Relaxed structures: Im-3m Li(111) on P63/mmc MoS2(0001)

3 cells of Li(111) on 7 of MoS2(0001), with [1-21] along [5-4-10]; the film is strained by −1.3% and −1.3% in the plane and +0.8% along its normal. The learned potential PET-MAD placed the film on the substrate, for up to three pairs of terminations. DFT then relaxed up to 6 Å on each side of the interface, with the rest of the substrate held and the rest of the film rigid, and the same atoms of each slab alone.

The interface (Li36Mo28S56), relaxed in r2SCAN+rVV10:
120
Lattice="-1.5874 8.2483 0 -6.3495 -5.4989 0 0 0 48" pbc="T T F"
S -6.351 -1.832 7.082
S -3.176 -1.832 7.082
S -4.763 0.918 7.082
S -1.589 0.918 7.082
S -6.351 3.667 7.082
S -3.176 3.667 7.082
S -1.589 6.417 7.082
Mo -6.352 -3.666 8.638
Mo -4.764 -0.916 8.638
Mo -1.59 -0.916 8.638
Mo -6.352 1.833 8.638
Mo -3.177 1.833 8.638
Mo -4.764 4.583 8.638
Mo -1.59 4.583 8.638
S -6.352 -1.831 10.194
S -3.177 -1.831 10.194
S -4.764 0.918 10.194
S -1.589 0.918 10.194
S -6.352 3.668 10.194
S -3.177 3.668 10.194
S -1.589 6.417 10.194
S -6.349 -3.666 13.243
S -4.762 -0.916 13.243
S -1.587 -0.916 13.243
S -6.349 1.833 13.243
S -3.175 1.833 13.243
S -4.762 4.582 13.243
S -1.587 4.582 13.243
Mo -6.349 -1.833 14.799
Mo -3.175 -1.833 14.799
Mo -4.762 0.916 14.799
Mo -1.587 0.916 14.799
Mo -6.349 3.666 14.799
Mo -3.175 3.666 14.799
Mo -1.587 6.415 14.799
S -6.349 -3.666 16.355
S -4.762 -0.916 16.355
S -1.587 -0.916 16.355
S -6.349 1.833 16.355
S -3.175 1.833 16.355
S -4.762 4.582 16.355
S -1.587 4.582 16.355
S -6.349 -1.833 19.445
S -3.175 -1.833 19.445
S -4.762 0.916 19.445
S -1.587 0.916 19.445
S -6.349 3.666 19.445
S -3.175 3.666 19.445
S -1.587 6.415 19.445
Mo -6.349 -3.666 21
Mo -4.762 -0.916 21
Mo -1.587 -0.916 21
Mo -6.349 1.833 21
Mo -3.175 1.833 21
Mo -4.762 4.582 21
Mo -1.587 4.582 21
S -6.349 -1.833 22.556
S -3.175 -1.833 22.556
S -4.762 0.916 22.556
S -1.587 0.916 22.556
S -6.349 3.666 22.556
S -3.175 3.666 22.556
S -1.587 6.415 22.556
S -6.35 -3.671 25.543
S -4.774 -0.918 25.544
S -6.343 1.84 25.542
S -3.171 1.819 25.549
S -1.587 -0.919 25.573
S -4.766 4.578 25.573
S -1.582 4.576 25.571
Mo -6.33 -1.861 27.112
Mo -3.211 -1.814 27.11
Mo -4.769 0.914 27.106
Mo -1.574 0.94 27.115
Mo -3.174 3.631 27.11
Mo -6.382 3.659 27.115
Mo -1.55 6.431 27.109
S -4.782 -0.896 28.739
S -1.589 -0.921 28.705
S -6.318 1.835 28.741
S -3.186 1.801 28.734
S -4.76 4.573 28.702
S -1.581 4.579 28.702
S -6.35 -3.672 28.78
Li -3.218 -1.852 30.321
Li -3.127 3.637 30.317
Li -1.573 6.471 30.32
Li -6.442 -1.704 30.48
Li -1.644 0.766 30.481
Li -6.187 3.692 30.471
Li -4.76 0.918 30.741
Li -6.33 -3.673 32.522
Li -3.149 5.505 32.51
Li -4.356 -1.325 32.953
Li -6.916 1.709 32.969
Li -3.001 2.377 32.964
Li -7.139 -1.117 33.683
Li -1.828 -0.133 33.695
Li -5.308 4.019 33.685
Li -4.786 0.925 34.907
Li -6.356 -3.666 35.193
Li -3.165 5.506 35.218
Li -4.239 -1.821 35.963
Li -7.413 1.845 35.963
Li -2.651 2.761 35.963
Li -6.888 -0.909 36.845
Li -2.126 0.007 36.845
Li -5.3 3.673 36.845
Li -6.362 -3.659 37.979
Li -4.775 0.924 37.979
Li -3.187 5.506 37.979
Li -4.244 -1.823 38.999
Li -7.419 1.843 38.999
Li -2.657 2.759 38.999
Li -6.896 -0.908 39.673
Li -2.134 0.009 39.673
Li -5.309 3.675 39.673
Li -6.368 -3.655 41.042
Li -4.781 0.927 41.042
Li -3.194 5.51 41.042

The strained slab of Im-3m Li(111) alone (Li36), relaxed in r2SCAN+rVV10:
36
Lattice="-1.5874 8.2483 0 -6.3495 -5.4989 0 0 0 25.6" pbc="T T F"
Li -4.224 -1.841 7.197
Li -7.399 1.825 7.197
Li -2.637 2.741 7.197
Li -6.874 -0.924 8.461
Li -2.112 -0.008 8.461
Li -5.287 3.658 8.461
Li -6.341 -3.676 9.178
Li -4.754 0.906 9.178
Li -3.167 5.489 9.178
Li -4.224 -1.845 10.234
Li -7.399 1.821 10.234
Li -2.637 2.737 10.234
Li -6.879 -0.928 11.283
Li -2.117 -0.012 11.283
Li -5.292 3.654 11.283
Li -6.351 -3.68 12.212
Li -4.764 0.902 12.212
Li -3.176 5.485 12.212
Li -4.227 -1.852 13.317
Li -7.402 1.814 13.317
Li -2.639 2.731 13.317
Li -6.876 -0.94 14.2
Li -2.114 -0.023 14.2
Li -5.289 3.643 14.2
Li -6.35 -3.689 15.333
Li -4.763 0.893 15.333
Li -3.176 5.476 15.333
Li -4.232 -1.854 16.354
Li -7.407 1.812 16.354
Li -2.645 2.729 16.354
Li -6.885 -0.938 17.028
Li -2.123 -0.022 17.028
Li -5.297 3.644 17.028
Li -6.357 -3.686 18.396
Li -4.769 0.897 18.396
Li -3.182 5.479 18.396
